Relaxed structures: Mo3Pt on amorphous SiO2

The learned potential PET-MAD made the oxide and the electrode by melting and quenching. DFT then relaxed the atoms toward forces of 0.1 eV/Å.

A periodic stack of oxide and electrode (Mo59O68Pt19Si34), relaxed in r2SCAN:
180
Lattice="10.5 0 0 0 10.5 0 0 0 26.3979" pbc="T T T"
O 1.635 3.143 0.047
O 4.084 2.159 0.09
Si 2.265 7.279 0.132
O 6.396 7.998 0.223
O 1.852 5.711 0.271
O 8.342 3.279 0.417
Si 4.94 8.699 0.471
O 8.84 9.034 0.51
Si 2.815 2.579 0.984
O 6.486 1.506 1.131
Si 7.723 8.068 1.15
O 1.795 8.233 1.343
O 8.449 6.615 1.44
Si 7.853 2.251 1.609
O 2.211 1.32 1.78
O 8.964 1.114 1.973
O 4.674 8.898 2.047
O 3.307 3.681 2.063
O 7.191 8.528 2.61
O 0.025 9.438 2.722
Si 1.517 8.774 2.856
O 7.488 3.072 2.974
Si 8.666 6.248 2.988
Si 9.727 0.294 3.176
Si 5.734 8.939 3.256
Si 1.958 1.077 3.372
O 9.644 5.005 3.54
O 2.382 10.001 3.528
O 0.396 1.268 3.745
Si 3.545 3.561 3.663
O 7.233 6.036 3.742
O 1.887 7.444 3.734
O 9.548 7.315 3.92
O 6.035 10.381 3.891
O 5.088 3.241 3.961
O 2.746 2.237 4.193
O 3.083 4.996 4.256
O 8.681 10.416 4.333
Si 6.624 3.009 4.357
O 5.095 8.02 4.384
Si 10.029 6.016 4.814
Si 2.394 6.348 4.818
Si 7.221 0.138 4.99
O 7.005 1.72 5.227
Si 7.209 5.722 5.336
O 6.941 4.148 5.489
O 0.963 5.864 5.502
O 8.779 5.918 5.906
O 3.354 7.023 5.921
Si 4.847 7.801 6.01
O 6.052 6.55 6.077
O 7.051 9.666 6.267
Mo 5.403 9.713 7.698
Mo 8.965 6.591 8.012
Mo 8.203 8.819 8.012
Pt 7.407 1.464 8.115
Mo 4.506 1.615 8.131
Mo 6.691 4.106 8.122
Pt 2.409 10.291 8.058
Pt 10.106 0.825 8.154
Pt 9.384 3.511 8.184
Pt 3.811 4.607 8.316
Mo 6.235 6.587 8.305
Mo 0.232 8.76 8.344
Mo 1.79 2.552 8.436
Mo 1.123 5.423 8.383
Mo 3.39 7.429 8.409
Mo 6.403 10.344 10.007
Mo 5.929 2.745 10.051
Mo 8.102 4.944 10.099
Mo 3.832 0.514 10.206
Mo 4.858 8.275 10.227
Mo 2.04 8.584 10.182
Mo 8.824 1.879 10.281
Mo 0.504 3.928 10.28
Pt 10.408 6.886 10.294
Mo 1.119 0.926 10.371
Mo 3.185 3.197 10.403
Mo 5.407 5.497 10.382
Mo 2.507 5.912 10.43
Mo 7.63 7.582 10.384
Mo 9.48 9.681 10.351
Mo 7.416 0.667 12.297
Pt 7.054 3.522 12.295
Mo 5.001 1.752 12.404
Mo 9.701 3.029 12.402
Mo 4.253 4.335 12.439
Mo 9.472 5.733 12.467
Pt 4.116 7.133 12.502
Mo 0.946 9.372 12.518
Mo 3.458 9.812 12.548
Mo 2.203 1.799 12.554
Mo 6.774 6.217 12.61
Mo 9.061 8.321 12.593
Pt 6.195 8.857 12.556
Mo 1.652 4.396 12.789
Mo 1.364 6.97 12.75
Mo 9.803 0.675 13.313
Mo 5.76 4.789 14.535
Mo 7.281 2.007 14.574
Pt 3.439 2.932 14.624
Pt 8.48 4.326 14.575
Mo 2.884 8.572 14.648
Mo 4.839 0.327 14.688
Mo 0.426 2.942 14.693
Mo 8.147 7.058 14.723
Pt 7.709 9.739 14.701
Mo 1.708 0.576 14.837
Mo 3.116 5.77 14.753
Mo 5.487 7.629 14.845
Pt 0.299 5.717 14.911
Mo 10.35 8.869 15.126
Mo 9.429 1.069 15.858
Mo 6.278 0.355 16.646
Mo 5.275 3.154 16.588
Mo 2.071 4.282 16.677
Mo 6.996 5.32 16.714
Mo 1.718 7.226 16.669
Mo 3.578 1.178 16.767
Mo 4.467 6.1 16.868
Pt 4.267 8.943 16.912
Pt 9.801 4.076 17.009
Mo 9.398 6.766 16.958
Pt 7 8.166 17.002
Pt 1.034 1.909 17.191
Pt 7.669 2.571 17.25
Mo 9.425 9.374 17.239
Pt 1.655 9.763 17.151
Mo 3.922 4.156 18.287
Mo 1.013 5.743 18.303
O 3.31 9.494 20.217
O 3.326 1.872 20.425
O 4.586 4.308 20.441
O 7.868 0.159 20.456
O 4.957 7.09 20.533
O 9.938 8.87 20.656
O 5.83 2.044 20.945
Si 4.509 8.629 20.933
Si 2.928 0.395 21.002
O 5.619 9.826 20.994
O 1.327 0.345 21.166
Si 4.429 2.811 21.181
Si 6.543 0.64 21.273
Si 4.887 5.682 21.372
Si 8.601 9.533 21.369
Si 0.373 9.701 21.754
O 7.542 8.524 22.084
O 6.203 5.232 22.262
O 3.612 5.683 22.388
O 3.704 0.404 22.464
O 3.975 8.356 22.451
O 9.548 10.33 22.478
O 3.951 3.15 22.695
O 7.123 0.883 22.78
O 1.145 8.771 22.814
Si 4.093 9.637 23.431
Si 3.62 4.521 23.539
Si 6.916 8.457 23.606
Si 6.295 5.467 23.914
O 5.672 9.519 23.889
O 6.23 7.066 23.962
Si 7.508 1.474 24.229
O 8.484 2.767 24.174
O 2.211 4.514 24.312
Si 1.406 9.007 24.396
O 4.912 4.82 24.501
O 8.272 8.574 24.471
O 2.892 9.682 24.536
O 7.575 5.008 24.804
O 6.09 1.785 24.954
O 1.486 7.597 25.145
O 0.16 9.794 25.082
O 8.302 0.496 25.239
Si 8.678 3.904 25.33
O 10.197 4.528 25.357
Si 9.08 9.609 25.41
Si 1.306 4.519 25.679
Si 5.416 1.274 26.337
O 3.843 7.647 26.299
O 4.972 10.213 26.291

A periodic stack of oxide and electrode (Mo59O68Pt19Si34), relaxed in r2SCAN:
180
Lattice="10.5 0 0 0 10.5 0 0 0 27.1622" pbc="T T T"
O 3.297 10.367 0.279
O 1.266 5.858 0.405
O 2.54 3.556 0.681
O 5 8.492 1.031
Si 6.4 7.699 1.141
O 9.983 7.639 1.241
O 7.605 8.717 1.467
Si 3.986 9.643 1.535
Si 0.381 6.366 1.68
O 1.359 1.376 1.879
O 9.896 5.106 2.02
O 9.693 10.171 2.011
Si 2.222 2.763 2.083
Si 9.083 8.675 2.113
O 6.242 6.532 2.288
O 2.778 8.927 2.331
O 4.785 0.263 2.365
Si 10.462 0.952 2.632
O 9.605 2.358 2.619
O 3.566 2.466 2.886
O 1.311 3.719 3.017
Si 10.196 3.839 2.995
O 1.248 6.893 2.975
O 3.765 6.632 3.274
Si 2.572 7.742 3.42
Si 4.441 1.284 3.569
Si 5.312 6.952 3.553
O 8.958 8.068 3.616
O 5.572 8.585 3.77
O 0.285 0.466 4.149
O 5.792 2.016 4.071
O 9.67 4.26 4.427
O 3.632 0.482 4.725
O 2.654 8.462 4.88
O 7.107 4.188 5.103
O 5.721 6.669 5.128
Si 8.835 7.949 5.23
Si 6.357 2.74 5.408
Si 5.934 8.313 5.356
Si 8.594 4.728 5.503
O 8.791 6.354 5.666
Si 0.123 10.456 5.671
O 7.449 8.624 5.756
O 9.982 8.95 5.81
Si 3.212 9.784 5.78
O 7.528 1.776 5.985
O 4.858 9.161 6.21
O 1.629 10.319 6.306
O 9.895 1.12 6.505
O 5.135 2.869 6.452
O 9.054 3.777 6.805
Si 8.697 2.067 7.087
Mo 4.372 2.056 8.104
Mo 4.495 10.03 8.216
Mo 2.12 9.944 8.4
Pt 6.386 3.685 8.578
Pt 1.778 2.904 8.673
Mo 9.096 4.522 8.856
Mo 3.668 4.763 9.012
Pt 1.163 5.665 9.101
Pt 3.365 7.487 9.185
Pt 8.266 1.892 9.319
Mo 5.946 6.115 9.256
Pt 6.388 8.607 9.346
Pt 8.854 7.118 9.357
Pt 0.236 0.762 9.574
Mo 0.719 8.316 9.627
Mo 8.511 9.868 9.956
Mo 5.854 0.754 10.08
Mo 2.913 1.07 10.168
Mo 10.29 3.237 10.613
Mo 5.035 3.165 10.788
Mo 7.551 4.271 10.885
Mo 2.323 4.247 11.081
Mo 4.702 5.848 11.323
Mo 4.284 8.868 11.309
Mo 10.092 5.674 11.388
Mo 7.278 6.771 11.402
Mo 1.95 6.894 11.521
Mo 1.593 9.767 11.472
Mo 9.217 0.81 11.922
Pt 9.555 8.346 11.883
Mo 6.854 9.71 11.981
Mo 4.095 0.654 12.407
Mo 6.623 1.974 12.613
Pt 1.333 1.921 12.653
Mo 3.753 3.287 13.002
Mo 8.946 3.283 13.029
Mo 0.871 4.542 13.338
Pt 6.217 4.705 13.32
Pt 5.579 7.523 13.433
Mo 8.64 5.941 13.51
Mo 3.341 5.895 13.556
Mo 0.643 7.303 13.757
Mo 3.016 8.688 13.801
Pt 0.253 10.046 13.875
Mo 8.209 8.561 14.096
Mo 5.452 10.062 14.349
Mo 8.002 0.7 14.507
Mo 2.595 0.784 14.806
Mo 5.125 2.105 14.93
Mo 10.368 1.985 15.131
Mo 2.318 3.472 15.164
Mo 7.586 3.36 15.42
Mo 9.967 4.887 15.545
Mo 4.715 4.669 15.662
Mo 7.096 6.098 15.735
Mo 1.998 6.149 15.883
Mo 9.77 7.511 15.872
Mo 4.385 7.36 15.958
Mo 1.636 8.823 16.09
Mo 6.711 8.649 16.17
Mo 3.957 9.977 16.574
Mo 9.183 10.035 16.7
Mo 6.499 0.831 16.937
Mo 1.084 0.774 17.165
Mo 8.945 2.208 17.162
Pt 3.345 2.171 17.39
Pt 0.95 3.434 17.364
Mo 5.969 3.45 17.515
Mo 3.342 4.92 17.693
Pt 8.229 4.804 17.809
Pt 0.2 6.014 17.98
Mo 5.783 6.124 17.993
Pt 8.309 7.511 18.082
Pt 2.915 7.655 18.186
Mo 0.426 8.827 18.169
Mo 5.497 8.785 18.415
Mo 7.723 10.021 18.686
Mo 4.896 0.687 18.8
O 10.202 2.943 19.986
O 2.022 1.99 20.943
O 5.662 5.556 20.88
O 4.53 0.838 21.043
Si 0.419 1.958 21.117
O 10.408 0.42 21.172
Si 9.724 3.996 21.195
O 8.116 4.122 21.153
O 10.231 8.176 21.192
O 4.188 3.47 21.51
O 10.335 5.486 21.48
Si 3.473 2.055 21.589
Si 7.123 5.306 21.641
O 8.011 6.647 21.76
Si 9.62 6.862 21.966
Si 4.87 4.787 22.148
Si 10.332 9.569 22.067
O 10.388 2.964 22.313
Si 4.495 0.143 22.58
O 3.758 9.209 22.616
O 8.943 9.568 22.932
O 6.31 4.675 22.951
O 1.151 9.464 22.997
O 3.482 1.363 23.074
O 3.751 5.416 23.101
O 5.869 0.179 23.412
O 9.777 7.232 23.573
Si 2.517 8.921 23.664
O 2.423 7.367 24.078
Si 8.828 8.452 24.147
O 7.391 7.747 24.38
O 10.129 1.392 24.533
Si 3.465 6.193 24.504
O 4.868 6.874 24.954
O 2.882 9.75 24.977
Si 6.019 0.258 25.054
O 7.505 0.833 25.399
Si 6.164 7.704 25.446
O 9.264 9.385 25.424
Si 9.11 0.527 25.537
O 4.732 1.087 25.612
O 2.829 5.177 25.61
O 5.814 9.273 25.65
Si 0.494 2.015 25.829
O 2.031 1.518 25.857
Si 3.246 0.465 25.97
O 0.642 3.629 26.064
O 9.898 1.222 26.829
Si 1.826 4.559 26.764
O 6.659 7.051 26.839

A periodic stack of oxide and electrode (Mo59O68Pt19Si34), relaxed in r2SCAN:
180
Lattice="10.5 0 0 0 10.5 0 0 0 27.5414" pbc="T T T"
Si 2.883 5.498 0.005
Si 1.461 9.636 0.233
O 1.332 5.624 0.509
Si 0.233 6.831 0.491
O 1.013 8.207 0.791
O 6.107 8.746 0.927
O 3.817 4.713 1.1
Si 3.981 3.078 1.214
O 1.495 0.198 1.445
Si 1.208 1.795 1.428
O 9.526 6.725 1.555
O 2.558 2.579 1.791
O 5.122 2.493 2.203
Si 6.563 9.355 2.347
O 6.83 0.48 2.373
O 0.046 2.217 2.459
O 7.91 8.552 2.799
Si 9.037 7.392 2.951
Si 6.081 1.668 3.249
O 5.228 9.082 3.246
O 10.395 7.968 3.668
O 8.446 6.158 3.821
O 3.092 0.373 3.918
Si 10.451 2.645 4.015
O 6.906 2.794 4.062
O 10.355 4.267 4.146
Si 4.458 10.036 4.301
O 5.466 0.803 4.498
O 2.079 6.528 4.661
O 1.193 2.007 4.78
O 9.188 1.997 4.766
Si 9.306 5.286 4.891
Si 0.723 7.447 4.965
Si 2.606 1.381 5.117
O 3.54 2.653 5.428
Si 7.901 2.772 5.364
O 4.091 9.137 5.571
O 8.299 4.325 5.726
O 10.156 6.425 5.704
O 1.304 8.709 5.802
O 4.118 5.025 5.953
Si 2.877 6.035 5.99
O 2.591 0.426 6.45
Si 2.759 9.053 6.593
O 7.42 1.983 6.69
Si 4.18 3.515 6.689
O 3.208 7.369 6.901
O 1.752 5.407 7.005
Mo 5.677 1.952 7.885
Mo 3.694 0.437 8.298
Mo 1.6 4.142 8.53
Mo 2.071 6.755 8.647
Mo 7.989 1.317 8.699
Pt 1.151 1.482 8.735
Pt 9.711 3.517 9.115
Mo 1.792 9.386 9.149
Mo 3.528 2.907 9.348
Mo 6.031 4.107 9.374
Pt 6.441 6.851 9.416
Mo 6.466 9.861 9.369
Mo 9.648 10.164 9.559
Mo 4.185 8.425 9.724
Mo 10.369 7.626 9.846
Mo 3.674 5.611 10.075
Mo 8.607 5.657 10.401
Mo 5.574 1.371 10.574
Mo 0.832 5.261 10.733
Mo 7.759 3.055 10.778
Mo 2.603 0.518 11.004
Mo 10.484 1.749 10.969
Mo 7.899 0.216 11.456
Mo 2.296 7.984 11.461
Mo 7.734 8.163 11.603
Pt 2.427 3.335 11.724
Mo 5.118 3.959 11.712
Pt 5.329 6.814 11.797
Mo 4.928 9.588 11.847
Mo 0.26 9.664 11.973
Pt 9.99 6.831 12.404
Pt 9.703 3.903 12.463
Mo 2.745 5.862 12.642
Mo 7.509 5.482 12.803
Pt 4.416 1.604 13.082
Mo 6.952 2.735 13.134
Mo 9.283 1.357 13.363
Mo 1.285 1.758 13.438
Mo 2.749 10.089 13.6
Mo 9.118 9.102 13.846
Mo 6.55 10.428 13.778
Mo 4.019 8.003 13.902
Pt 5.042 5.409 14.136
Mo 6.641 7.775 14.071
Mo 0.924 4.697 14.229
Pt 1.204 7.841 14.156
Mo 3.18 3.639 14.496
Mo 9.323 6.454 14.915
Mo 8.649 3.626 15.088
Mo 0.493 10.317 15.111
Mo 5.757 2.424 15.452
Pt 3.195 1.268 15.649
Mo 8.06 1.025 15.675
Mo 7.04 5.588 15.749
Mo 2.608 6.231 15.684
Mo 5.283 9.948 15.983
Mo 0.15 2.262 16.059
Mo 7.985 8.829 16.158
Mo 2.725 9.036 16.279
Mo 5.023 7.283 16.434
Mo 10.439 8.072 16.621
Mo 10.398 5.033 16.698
Mo 4.744 4.619 16.785
Mo 2.173 3.688 16.938
Mo 7.501 3.651 17.306
Pt 9.695 0.036 17.577
Mo 1.612 0.851 17.655
Pt 8.431 6.521 17.713
Mo 4.741 2.249 17.825
Mo 1.857 6.424 17.934
Mo 6.875 1.076 17.964
Pt 6.46 8.742 18.187
Pt 3.986 10.236 18.344
Mo 5.96 6.004 18.469
Pt 1.466 8.958 18.593
Pt 3.961 7.629 18.922
Pt 3.613 4.891 19.12
Pt 2.665 2.412 19.31
O 7.766 1.439 20.031
O 10.154 2.638 20.609
Si 9.348 1.234 20.755
O 10.359 10.453 20.764
O 0.299 7.673 21.061
O 0.871 5.008 21.249
O 5.998 0.123 21.517
Si 7.032 1.369 21.575
Si 0.166 3.628 21.788
Si 0.03 9.141 21.75
Si 0.912 6.465 21.989
O 8.54 1.2 22.191
O 2.393 6.968 22.447
O 9.055 9.007 22.371
O 6.317 2.5 22.513
O 4.008 9.086 22.627
O 1.206 2.792 22.734
O 9.418 4.076 22.755
O 1.308 9.325 22.774
Si 5.35 9.937 22.867
Si 2.629 8.414 23.175
O 0.025 6.323 23.352
O 6.576 9.027 23.423
Si 8.178 9.119 23.703
O 5.003 0.687 23.86
Si 5.762 2.13 24.023
Si 9.837 5.011 24.036
Si 1.124 2.759 24.364
O 8.532 10.473 24.486
O 8.644 7.913 24.612
O 4.86 3.299 24.663
O 0.489 4.185 24.836
O 2.768 8.189 24.777
O 0.158 1.59 24.889
O 2.537 2.413 25.039
O 8.615 5.407 25.023
O 6.921 1.903 25.121
Si 7.79 0.692 25.718
Si 3.695 3.237 25.796
Si 8.619 6.855 25.791
O 5.093 8.439 25.989
O 3.071 4.678 26.156
Si 3.515 8.269 26.219
Si 10.425 1.19 26.433
O 7.015 10.02 26.48
O 10.019 6.896 26.588
O 8.851 1.332 26.742
O 7.35 7.27 26.708
O 0.387 10.158 26.675
Si 6.411 8.596 26.906
O 2.907 9.516 27.054
O 4.193 2.563 27.202
O 3.369 6.979 27.175
O 0.734 2.16 27.454

A periodic stack of oxide and electrode (Mo59O68Pt19Si34), relaxed in r2SCAN:
180
Lattice="10.5 0 0 0 10.5 0 0 0 26.4559" pbc="T T T"
Si 2.273 2.667 0.226
O 4.111 9.001 0.28
Si 8.267 4.435 0.448
O 6.941 5.351 0.474
O 0.885 3.197 0.886
Si 5.436 5.726 0.924
O 9.58 5.155 1.069
O 9.074 9.22 1.236
O 3.416 2.653 1.338
O 8.04 3.1 1.319
O 1.63 5.611 1.623
Si 0.428 4.521 1.701
O 5.394 7.151 1.68
Si 4.334 8.361 1.764
O 4.895 4.658 2.001
O 5.812 2.195 2.256
Si 4.51 3.147 2.408
O 2.933 7.821 2.36
Si 9.988 9.022 2.545
O 0.31 7.644 2.565
Si 7.303 2.656 2.677
Si 1.71 6.84 2.686
O 4.929 9.505 2.716
O 0.564 10.22 2.66
O 0.206 4.207 3.291
O 8.235 1.526 3.377
O 2.083 1.523 3.681
O 7.118 3.866 3.768
O 9.021 9.178 3.835
O 3.994 3.131 3.957
Si 1.056 0.347 4.053
O 1.807 6.122 4.148
O 8.385 6.632 4.093
Si 5.341 9.635 4.266
O 5.726 0.672 4.562
Si 0.909 4.841 4.628
Si 8.082 8.151 4.633
O 6.563 8.63 4.617
Si 2.788 2.455 4.808
O 10.38 1.014 4.909
Si 8.892 1.509 4.872
O 1.672 9.776 5.09
O 4.112 9.27 5.223
O 1.814 3.671 5.322
Si 7.404 3.745 5.371
O 8.861 3.016 5.473
Si 8.818 6.148 5.63
O 10.272 5.427 5.652
O 7.951 0.646 5.87
Si 6.38 1.122 5.984
O 3.115 1.355 6.027
O 6.313 2.754 6.049
O 7.596 5.173 6.084
Si 2.962 10.054 6.095
O 8.639 7.728 6.16
O 5.699 0.323 7.161
Mo 0.548 9.812 8.233
Mo 2.76 0.845 8.42
Mo 3.511 8.871 8.367
Mo 10.273 3.9 8.635
Mo 9.055 8.507 8.74
Mo 6.409 9.717 8.703
Mo 6.01 7.376 8.942
Mo 8.706 0.828 9.134
Pt 8.381 5.96 9.105
Mo 0.524 6.69 9.178
Pt 3.25 6.508 9.348
Pt 5.726 1.696 9.379
Pt 7.764 3.392 9.585
Mo 0.585 1.685 9.74
Mo 1.94 4.304 9.807
Pt 4.844 4.325 9.844
Mo 1.669 8.789 10.169
Mo 3.33 2.071 10.417
Mo 4.421 9.9 10.415
Mo 9.966 4.569 10.921
Mo 7.252 8.201 10.921
Mo 9.759 9.967 10.897
Mo 7.059 0.237 11.294
Mo 6.976 5.424 11.264
Mo 4.815 6.847 11.331
Mo 9.762 7.213 11.269
Pt 9.033 2.008 11.727
Mo 5.995 2.757 11.707
Mo 1.995 0.336 11.906
Pt 1.926 6.296 11.961
Pt 1.23 2.953 12.06
Mo 3.745 3.932 12.383
Mo 3.475 8.541 12.787
Pt 4.561 0.821 12.878
Mo 0.826 8.794 12.998
Mo 5.96 9.058 13.186
Mo 7.38 6.775 13.32
Pt 8.635 9.348 13.341
Mo 9.666 3.79 13.607
Mo 10.455 0.818 13.707
Pt 6.919 4.195 13.658
Mo 7.308 1.48 13.838
Mo 4.367 6.063 13.766
Pt 10.139 6.498 13.758
Mo 1.699 4.685 14.21
Mo 2.205 2.122 14.343
Mo 4.628 3.043 14.604
Mo 2.67 10.185 14.576
Mo 2.048 7.329 14.903
Mo 7.458 8.135 15.47
Pt 4.675 8.189 15.516
Mo 5.653 0.15 15.551
Pt 8.515 5.368 15.554
Mo 10.409 8.831 15.607
Mo 8.697 0.331 15.687
Mo 5.932 5.681 15.746
Mo 10.031 2.889 15.814
Mo 7.314 2.917 16.006
Mo 0.501 5.589 16.4
Mo 1.03 0.823 16.601
Pt 2.2 3.475 16.61
Mo 3.418 5.892 16.627
Mo 3.864 1.346 16.863
Mo 2.563 9.071 16.901
Pt 4.865 3.769 17.401
Pt 8.981 7.337 17.476
Mo 7.249 9.548 17.526
Mo 6.157 6.9 17.905
Pt 9.014 1.427 18.015
Pt 6.261 1.469 17.998
Mo 8.5 4.162 17.956
Mo 1.191 7.302 18.071
Mo 4.714 9.559 18.144
Mo 10.354 9.639 18.07
Mo 0.173 3.828 18.333
Mo 3.835 7.084 18.722
Mo 2.429 0.66 18.902
O 7.297 5.594 19.125
Si 4.274 4.698 19.543
Mo 1.958 9.071 19.68
O 2.921 4.129 20.318
Si 7.001 4.843 20.532
O 2.03 1.632 20.643
O 8.153 3.631 20.572
O 5.511 4.253 20.605
O 0.33 3.662 20.674
Si 1.914 3.16 21.075
Si 9.453 3.084 21.391
O 0.828 9.62 21.47
O 9.713 1.476 21.556
O 9.352 7.504 21.624
O 7.227 5.882 21.75
Si 10.413 8.482 22.327
Si 0.096 0.41 22.375
Si 8.154 6.884 22.571
O 1.988 3.324 22.679
O 9.242 3.619 22.882
O 9.652 9.741 23.063
O 7.357 8.156 23.166
O 0.853 7.619 23.308
O 0.976 0.998 23.603
O 3.076 5.396 23.76
O 8.845 6.076 23.786
Si 2.021 4.197 24.018
Si 9.441 4.612 24.129
O 0.527 4.711 24.39
O 3.989 7.732 24.357
O 5.571 9.833 24.416
Si 6.956 8.922 24.522
Si 1.097 7.956 24.89
O 1.841 9.396 24.924
Si 3.415 6.366 24.995
Si 1.208 0.366 25.107
Si 4.84 8.686 25.337
O 8.078 9.748 25.281
O 2.614 3.533 25.362
O 8.628 4.021 25.381
O 1.98 6.837 25.626
O 6.269 7.88 25.587
O 10.168 8.12 25.623
O 10.311 0.26 25.901
O 2.176 1.185 26.066
O 4.405 5.764 26.113
Si 9.394 9.458 26.134

A periodic stack of oxide and electrode (Mo59O68Pt19Si34), relaxed in r2SCAN:
180
Lattice="10.5 0 0 0 10.5 0 0 0 27.1018" pbc="T T T"
O 5.476 4.615 0.139
Si 0.373 0.503 0.158
Si 0.475 6.048 0.259
O 0.948 1.899 0.816
O 7.248 9.795 0.755
Si 0.002 3.228 0.951
O 4.555 8.048 0.992
O 0.597 4.705 1.176
O 0.07 7.261 1.233
O 0.59 9.823 1.227
Si 5.519 5.246 1.621
O 6.714 6.401 1.727
O 4.029 5.785 2.009
Si 0.76 8.448 2.078
O 9.422 3.04 2.166
Si 3.792 7.387 2.26
O 2.281 7.949 2.292
Si 7.215 9.965 2.347
O 6.001 0.528 2.654
O 6.23 4.411 2.86
O 8.652 10.481 2.898
O 8.867 5.415 3.126
Si 7.253 5.728 3.152
O 6.908 8.656 3.224
O 0.028 8.71 3.493
Si 9.365 3.917 3.552
O 4.458 7.775 3.662
Si 9.703 10.001 4.055
O 0.269 0.74 4.178
Si 5.658 0.777 4.203
O 0.252 3.457 4.325
O 6.763 6.571 4.439
Si 5.896 8.024 4.385
O 4.185 1.406 4.492
O 8.207 3.678 4.674
O 6.97 1.512 4.802
O 5.517 9.789 4.932
Si 0.383 2.029 5.139
O 9.026 9.7 5.488
Si 7.948 2.458 5.685
O 1.868 1.901 5.849
Si 3.422 1.415 5.945
O 9.491 1.976 6.069
O 5.528 7.904 6.093
O 3.617 10.37 6.634
Si 5.176 9.53 6.702
O 4.389 2.387 6.829
O 6.182 0.423 6.945
O 7.108 2.775 7.057
Mo 8.024 9.861 7.175
Si 5.762 1.935 7.635
Mo 7.056 7.767 7.611
Pt 9.374 6.892 8.545
Mo 3.159 9.954 8.887
Pt 5.559 6.06 9.208
Mo 5.805 8.858 9.348
Mo 8.108 1.45 9.489
Pt 2.686 2.098 9.553
Mo 8.788 9.436 9.564
Mo 0.619 0.05 9.696
Pt 5.398 1.138 9.738
Pt 1 5.468 9.719
Mo 3.448 7.736 9.659
Mo 0.982 8.118 9.755
Mo 3.512 4.593 9.9
Mo 0.051 2.669 9.965
Mo 8.961 4.734 9.97
Mo 6.51 3.737 10.064
Mo 7.754 7.141 10.625
Mo 6.934 9.89 11.549
Pt 4.122 10.061 11.534
Mo 1.935 3.748 11.723
Pt 5.271 7.416 11.669
Pt 9.316 0.889 11.799
Mo 4.168 2.248 11.774
Mo 1.556 1.109 11.908
Mo 7.048 2.216 11.932
Mo 4.989 4.758 11.928
Pt 2.658 6.38 11.91
Mo 9.706 8.734 11.893
Mo 10.221 6.231 11.97
Mo 1.814 8.924 12.01
Mo 9.828 3.528 12.255
Pt 7.606 5.025 12.343
Mo 7.71 7.477 13.458
Mo 5.405 0.702 13.722
Mo 5.222 8.67 13.844
Mo 7.953 9.954 13.945
Mo 2.788 0.162 13.975
Mo 3.451 3.099 14.082
Mo 6.104 3.219 14.113
Mo 1.401 5.317 14.051
Mo 0.144 0.215 14.196
Pt 8.573 2.116 14.241
Mo 0.798 2.7 14.32
Mo 4.051 5.647 14.308
Mo 10.328 7.976 14.262
Pt 2.64 7.852 14.402
Mo 9.434 5.096 14.46
Pt 6.654 5.681 15.028
Mo 4.313 1.584 15.997
Pt 6.688 8.268 15.992
Mo 4.049 9.511 16.07
Mo 6.716 0.478 16.226
Mo 2.735 4.263 16.333
Mo 1.046 6.632 16.293
Mo 1.266 9.435 16.305
Pt 9.12 9.385 16.278
Mo 1.757 1.553 16.393
Mo 8.038 3.787 16.362
Mo 8.895 6.646 16.369
Mo 5.311 3.859 16.604
Mo 9.441 1.6 16.734
Mo 4.501 6.674 16.691
Pt 0.173 3.967 17.066
Mo 6.729 6.1 17.803
Pt 2.832 8.132 18.027
Mo 3.049 0.293 18.238
Pt 5.478 9.426 18.286
Pt 5.326 1.689 18.434
Mo 0.024 7.88 18.391
Mo 0.182 10.321 18.433
Mo 7.927 0.558 18.486
Mo 7.506 3.155 18.509
Mo 8.104 8.473 18.513
Mo 2.57 2.783 18.588
Mo 2.052 5.45 18.555
Mo 4.475 4.656 18.747
Si 0.014 3.988 19.359
O 6.623 4.988 19.664
O 1.078 6.976 19.908
O 0.843 2.61 20.068
O 8.906 3.978 20.17
Si 7.672 4.854 20.919
O 8.261 6.269 21.407
Si 1.521 6.962 21.456
O 2.017 0.656 21.594
Si 1.01 1.952 21.565
O 2.507 5.662 21.69
O 9.083 8.74 21.704
O 10.032 1.217 21.761
O 2.194 8.412 21.822
O 6.852 4.114 22.117
Si 9.49 10.237 22.329
O 0.206 6.721 22.368
Si 9.168 7.226 22.363
O 1.621 3.191 22.499
Si 1.861 9.827 22.547
O 4.212 3.813 22.706
Si 2.694 4.447 22.793
O 8.056 0.111 22.945
O 0.329 9.793 23.14
Si 5.761 3.521 23.195
O 6.167 1.944 23.427
O 8.644 7.021 23.872
O 2.761 10.065 23.857
Si 7.421 1.102 24.04
O 2.443 5.254 24.207
O 8.63 2.1 24.512
O 5.877 4.22 24.638
O 1.751 7.907 24.89
Si 2.526 6.496 25.273
Si 2.197 9.46 25.259
O 7.104 0.204 25.351
Si 8.622 6.822 25.491
O 4.059 6.909 25.597
O 7.479 5.752 25.91
O 5.928 8.55 25.923
O 1.091 10.463 25.896
O 8.455 8.348 26.041
Si 8.757 2.305 26.119
Si 6.585 4.411 26.079
O 9.974 6.168 26.09
O 3.427 9.396 26.284
Si 7.236 9.386 26.311
O 7.351 3.029 26.52
Si 4.494 8.198 26.501
O 9.863 3.382 26.557
O 1.949 6.08 26.712
O 9.322 0.918 26.831
